Relaxed surfaces of Fe2Si (P-3m1)

Miller indices refer to the conventional cell with roughly a = 4.0 Å, c = 5.0 Å. A slab's termination, or an adsorbate's site, needn't be the most stable one. Unless it was free, the lattice is the bulk crystal's, which may come from another functional.

A (0001) slab with C added as an adsorbate (CFe32Si16, net moment 2.4 μB), relaxed in RPBE with the first 30 atoms held:
49
Lattice="3.9538 6.8482 0 -3.9538 6.8482 0 0 0 23.9081" pbc="T T F"
Fe 0 0.003 6.026
Fe 0 6.851 6.026
Si -1.977 8.075 6.72
Si 1.977 8.075 6.72
Si 0 4.521 6.779
Si 0 11.369 6.779
Fe 0 2.252 7.418
Fe -1.977 5.763 7.37
Fe 1.977 5.763 7.37
Fe 0 9.1 7.418
Fe -1.977 3.443 8.097
Fe 1.977 3.443 8.097
Fe 0 6.842 8.361
Fe 0 13.69 8.361
Fe 0 4.554 9.164
Fe -1.977 8.004 9.176
Fe 1.977 8.004 9.176
Fe 0 11.403 9.164
Si 0 2.276 9.818
Si -1.977 5.715 9.809
Si 1.977 5.715 9.809
Si 0 9.125 9.818
Fe -1.977 3.436 10.623
Fe 1.977 3.436 10.623
Fe 0 6.836 10.785
Fe 0 13.685 10.785
Si 0 4.557 11.599
Si -1.977 7.996 11.59
Si 1.977 7.996 11.59
Si 0 11.405 11.599
Fe 0 2.277 12.241
Fe -1.972 5.711 12.234
Fe 1.972 5.711 12.234
Fe 0 9.127 12.238
Fe -1.98 3.429 13.078
Fe 1.98 3.429 13.078
Fe 0 6.824 13.305
Fe 0 13.659 13.281
Fe -1.953 8.005 13.976
Fe 1.953 8.005 13.976
Fe 0 11.372 14.011
Fe 0 4.53 14.093
Si 0 2.022 14.644
Si -2.041 5.748 14.598
Si 2.041 5.748 14.598
Si 0 9.125 14.699
Fe -1.804 3.434 15.45
Fe 1.804 3.434 15.45
C 0 3.595 15.854

A (0001) slab with O added as an adsorbate (Fe32OSi16, net moment 0.1 μB), relaxed in RPBE with the first 30 atoms held:
49
Lattice="3.9538 6.8482 0 -3.9538 6.8482 0 0 0 23.9081" pbc="T T F"
Fe 0 0.003 6.026
Fe 0 6.851 6.026
Si -1.977 8.075 6.72
Si 1.977 8.075 6.72
Si 0 4.521 6.779
Si 0 11.369 6.779
Fe 0 2.252 7.418
Fe -1.977 5.763 7.37
Fe 1.977 5.763 7.37
Fe 0 9.1 7.418
Fe -1.977 3.443 8.097
Fe 1.977 3.443 8.097
Fe 0 6.842 8.361
Fe 0 13.69 8.361
Fe 0 4.554 9.164
Fe -1.977 8.004 9.176
Fe 1.977 8.004 9.176
Fe 0 11.403 9.164
Si 0 2.276 9.818
Si -1.977 5.715 9.809
Si 1.977 5.715 9.809
Si 0 9.125 9.818
Fe -1.977 3.436 10.623
Fe 1.977 3.436 10.623
Fe 0 6.836 10.785
Fe 0 13.685 10.785
Si 0 4.557 11.599
Si -1.977 7.996 11.59
Si 1.977 7.996 11.59
Si 0 11.405 11.599
Fe 0.002 2.264 12.234
Fe -1.977 5.731 12.238
Fe -0.002 9.112 12.234
Fe 1.977 5.716 12.279
Fe -1.977 3.442 13.036
Fe 1.977 3.434 13.086
Fe 0.008 6.81 13.333
Fe -0.008 13.658 13.333
Fe -0.021 4.493 14.022
Fe -1.977 8.016 13.977
Fe 1.977 8.041 13.954
Fe 0.021 11.341 14.022
Si -1.977 5.758 14.626
Si 0.006 2.169 14.673
Si 1.977 5.871 14.722
Si -0.006 9.017 14.673
Fe 1.977 10.254 15.385
Fe -1.977 10.214 15.507
O 1.977 5.117 16.208
